Relaxed surfaces of InCd15Be4S20 (P1)

Miller indices refer to the conventional cell with roughly a = 12.6 Å, b = 12.6 Å, c = 11.4 Å, alpha = 90.0°, beta = 90.0°, gamma = 90.0°. A slab's termination, or an adsorbate's site, needn't be the most stable one. Unless it was free, the lattice is the bulk crystal's, which may come from another functional.

A (-111) slab (16 Be, 60 Cd, 4 In and 80 S atoms), relaxed in r2SCAN with the first 64 atoms held:
160
Lattice="17.0992 0 0 -7.5986 15.1298 0 0 0 28.2449" pbc="T T F"
S -2.8 6.463 11.39
Cd 0.098 1.024 11.494
Cd 4.863 8.53 11.473
S 1.544 13.853 11.466
S -0.267 3.52 11.655
S 4.514 11.05 11.663
Cd 14.27 3.987 11.943
Cd 2.017 11.393 11.903
S 6.246 1.354 12.066
S 11.063 8.673 12.127
In 11.63 5.905 12.176
Cd -0.883 14.008 12.249
S 3.067 4.145 12.497
S 7.831 11.685 12.521
Cd 3.851 1.754 12.747
Cd 8.653 9.236 12.662
S 0.77 6.674 12.838
S 5.441 14.216 12.816
Be 1.034 4.569 13.003
Be 5.776 12.122 12.967
S 7.231 5.132 13.17
S -5.101 12.663 13.208
Cd 3.04 14.939 13.214
Cd -1.605 7.442 13.339
S 10.273 2.308 13.38
S -2.123 9.929 13.443
Cd 7.778 2.691 13.589
Cd -4.681 10.154 13.666
S 16.718 0.186 13.807
S 4.399 7.786 13.858
Cd 4.817 5.294 13.962
Cd 9.562 12.833 14.009
S 13.532 3.046 14.236
S 1.247 10.565 14.265
Cd 14.3 0.634 14.445
Cd 1.995 8.084 14.53
S -1.213 13.067 14.591
Be 11.478 3.385 14.82
S 11.033 5.442 14.836
Be -0.878 10.988 14.785
S 0.609 3.954 14.999
Cd 8.642 6.157 15.043
S 5.316 11.486 15.026
Cd -3.649 13.727 15.016
S 3.608 1.129 15.188
S 8.344 8.696 15.153
Cd 1.079 1.495 15.442
Cd 5.868 9 15.501
S -2.273 6.614 15.634
S 2.425 14.078 15.584
Cd -1.829 4.118 15.748
In 2.924 11.664 15.757
S 7.007 1.874 15.856
S 11.655 9.42 16.002
Cd 12.394 7.001 16.243
S 4.504 4.345 16.285
S 9.248 11.878 16.348
Cd -0.028 14.577 16.262
Be 5.001 2.275 16.447
Be 9.605 9.782 16.499
S 11.036 2.688 16.788
S -1.257 10.313 16.761
Cd 6.867 12.6 16.795
Cd 2.079 4.889 16.871
S 5.83 7.978 7.05
S 1.125 0.377 7.168
S -1.261 2.675 7.479
S 3.478 10.251 7.492
S 5.179 0.909 7.931
S 10.055 8.605 7.895
S 13.158 5.943 8.022
S 0.731 13.448 7.98
Be 4.152 8.495 8.095
Be 16.475 0.949 8.162
Cd 6.187 6.022 8.249
S 7.252 11.486 8.316
Cd -6.347 13.425 8.25
Cd 13.793 3.638 8.413
S 2.442 3.742 8.408
Cd 1.421 11.152 8.427
S -0.623 6.589 8.638
Cd 7.711 9.053 8.572
In 2.921 1.386 8.706
Cd 10.848 6.418 8.663
Cd -1.51 13.88 8.785
S 3.971 14.106 8.842
Cd 4.851 11.784 9.014
S 9.18 1.414 9.14
Cd 0.008 4.229 9.085
S -3.075 9.075 9.087
Be -2.587 7.022 9.292
Be 1.98 14.498 9.357
Cd 6.832 1.961 9.586
S 3.408 7.431 9.719
Cd 11.64 9.41 9.666
S 8.177 14.991 9.753
S 6.248 4.479 10.027
S -6.001 12.01 10.098
Cd 3.699 4.913 10.183
Cd 8.452 12.415 10.212
Cd 13.204 0.023 10.33
Cd 0.843 7.547 10.346
S 12.856 2.525 10.445
S 9.506 5.246 10.441
S 0.491 10.056 10.479
Cd 10.347 2.844 10.774
S -2.656 12.866 10.769
Cd -2.009 10.355 10.87
S 2.529 0.289 11.004
S 7.264 7.858 10.964
Be 7.612 5.762 11.147
Be -4.681 13.283 11.217
S 6.459 15.074 16.928
S 1.736 7.453 16.987
Cd 11.556 0.266 17.176
Cd -0.758 7.86 17.191
S -4.155 12.967 17.429
Cd 8.649 2.888 17.547
S 8.12 5.385 17.461
Cd -3.666 10.465 17.509
S 0.289 0.738 17.778
S 4.999 8.176 17.776
S 14.804 3.118 18.045
S 2.481 10.687 18.015
Cd -6.595 13.46 17.983
Cd 5.694 5.717 18.091
Be 15.348 1.048 18.296
Be 2.951 8.565 18.334
S 4.36 1.736 18.436
Cd 9.906 6.73 18.44
S 9.199 9.142 18.539
Cd -2.568 14.527 18.484
S -0.154 13.941 18.707
Cd 12.358 3.716 18.771
S 12.316 6.352 18.756
Cd 6.757 9.491 18.847
Cd -0.084 11.326 18.785
Cd -0.934 4.778 19.23
S 1.458 4.133 19.257
S 6.188 11.854 19.292
Cd 3.718 12.356 19.346
Be 8.766 0.157 19.495
Be -3.501 7.726 19.514
S -1.514 7.162 19.629
S 3.164 14.729 19.615
Cd 10.944 10.437 19.846
S 8.406 2.052 19.939
Cd 6.074 2.83 19.868
S -3.843 9.64 19.922
In 1.778 1.438 20.045
Cd 3.106 5.712 20.235
Cd 7.991 13.344 20.238
S 15.03 0.574 20.325
S 2.694 8.133 20.34
S 10.334 12.719 20.447
S 5.48 5.129 20.541
Cd 12.67 1.196 20.682
Cd 0.31 8.74 20.668
S 11.826 3.357 21.114
S -0.236 10.997 21.166

A (111) slab (16 Be, 60 Cd, 4 In and 80 S atoms), relaxed in r2SCAN with the first 63 atoms held:
160
Lattice="17.0369 0 0 7.5358 15.1611 0 0 0 28.4119" pbc="T T F"
Be 5.495 3.362 11.496
Be 17.832 10.959 11.491
S 3.436 3.911 11.595
In 9.089 4.014 11.652
S 15.784 11.494 11.656
Cd 21.594 12.105 11.768
S 6.57 5.104 11.987
S 19.103 12.57 12.003
Cd 13.057 5.764 12.204
S 10.596 6.312 12.312
Cd 8.454 13.399 12.266
S 23.062 14.083 12.336
Cd 12.125 14.813 12.541
Cd 16.747 7.161 12.562
S 6.011 1.737 12.826
S 2.161 0.36 12.851
Cd 8.506 1.067 12.947
Cd 20.748 8.463 12.945
S 18.256 9.262 12.871
S 14.355 7.875 12.979
Be 7.436 9.72 13.245
Be 12.277 2.079 13.37
S 5.379 10.326 13.406
Cd 15.979 3.344 13.517
Cd 11.175 10.928 13.52
S 10.333 2.615 13.785
S 13.501 3.785 13.755
S 8.679 11.373 13.761
Cd 2.791 4.637 13.943
Cd 15.091 12.277 13.962
S 12.664 12.886 14.106
S 17.395 5.336 14.165
Cd 18.681 13.693 14.247
Cd 6.412 6.056 14.296
S 12.76 0.433 14.633
Cd 10.285 7.265 14.634
S 7.867 8.117 14.597
Cd 22.704 14.826 14.739
S 3.987 6.732 14.771
S 16.296 14.352 14.758
Be 1.83 0.984 14.869
Be 14.033 8.495 14.981
S 16.803 1.563 15.138
S 12.004 9.126 15.153
Cd 5.538 2.172 15.285
In 17.807 9.741 15.282
S 3.045 2.633 15.466
S 15.352 10.186 15.497
Cd 21.729 11.001 15.761
S 19.229 11.693 15.805
Cd 9.388 3.463 15.924
S 6.962 4.177 15.91
Cd 12.992 4.87 15.995
S 9.85 14.509 16.034
Cd 8.353 12.465 16.103
S 14.465 6.926 16.352
Cd 16.863 6.076 16.511
Cd 12.19 13.697 16.481
S 10.619 5.592 16.568
S 22.932 13.081 16.559
Be 20.672 7.344 16.758
Be 15.899 14.944 16.782
S 18.569 7.985 16.903
In 8.381 14.097 7.4
S 3.223 5.245 7.47
S 15.476 12.861 7.52
S 16.137 4.125 7.63
Cd 18.441 3.511 7.67
Cd 13.6 11.278 7.672
S 11.251 11.458 7.696
S 10.164 3.66 7.969
Cd 5.486 4.603 8.069
S 7.451 6.101 8.09
Cd 17.768 12.337 8.119
S 19.63 13.915 8.12
Be 9.419 5.549 8.259
S 10.499 7.258 8.359
S 22.911 14.86 8.392
Be 21.555 13.461 8.538
S 2.113 1.25 8.595
Cd 12.888 6.98 8.66
S 14.411 8.959 8.685
Cd 4.413 0.672 9.155
Cd 16.667 8.178 9.155
S 22.151 11.574 9.24
Cd 8.548 2.371 9.395
S 5.998 2.604 9.51
Cd 20.567 9.719 9.491
S 18.154 10.215 9.495
Cd 12.038 3.329 9.571
Be 15.948 4.441 9.573
Be 11.121 12.011 9.614
S 13.851 5.057 9.9
Cd 19.74 5.672 9.891
Cd 7.531 11.101 9.866
S 9.187 12.86 9.897
Cd 15.006 13.345 9.975
S 17.246 6.121 10.298
Cd 6.682 7.005 10.294
S 12.5 13.691 10.25
Cd 18.916 14.646 10.436
S 8.934 0.159 10.584
Cd 15.052 0.797 10.578
S 4.182 7.646 10.571
Cd 10.245 8.286 10.667
Cd 1.718 2.06 10.995
S 16.374 2.908 11.042
S 11.596 10.41 11.074
S 7.835 9.056 11.233
Cd 14.011 9.686 11.188
S 12.598 1.537 11.263
S 6.311 0.394 16.962
Cd 12.048 1.042 16.986
Cd 7.318 8.589 17.015
S 4.845 9.024 17.346
S 9.596 1.407 17.436
Cd 15.944 2.195 17.507
S 13.546 2.962 17.609
Cd 11.265 9.605 17.587
S 8.855 10.506 17.607
Cd 2.645 3.688 17.782
Cd 14.96 11.198 17.916
S 4.079 5.765 18.087
S 12.488 11.843 18.129
S 16.395 13.304 18.054
S 17.24 4.296 18.222
Cd 18.785 12.311 18.235
Cd 6.487 4.724 18.3
S 20.51 14.295 18.513
Be 10.383 6.165 18.644
S 8.182 6.718 18.56
Be 22.669 13.705 18.593
In 9.291 15.141 18.569
Cd 13.98 7.543 18.945
S 16.369 0.216 18.996
S 11.484 7.802 19.232
Cd 5.458 1.174 19.373
S 3.027 1.863 19.419
Cd 17.642 8.82 19.489
Cd 8.201 11.873 19.594
Cd 12.981 4.358 19.652
S 15.289 9.536 19.658
Cd 21.48 10.189 19.726
Be 12.012 13.034 19.701
Cd 9.156 2.583 19.798
Be 16.705 5.449 19.834
S 10.591 4.621 20.024
S 19.089 10.777 20.106
S 22.894 12.247 20.051
S 6.743 3.167 20.17
S 10.054 13.386 20.178
Cd 15.579 14.248 20.248
Cd 19.045 14.986 20.242
Cd 20.31 6.76 20.262
Cd 6.768 7.438 20.301
S 14.833 5.674 20.496
S 17.963 6.679 20.824
S 13.21 14.209 20.789
S 9.656 0.581 21.447
S 4.902 8.25 21.444
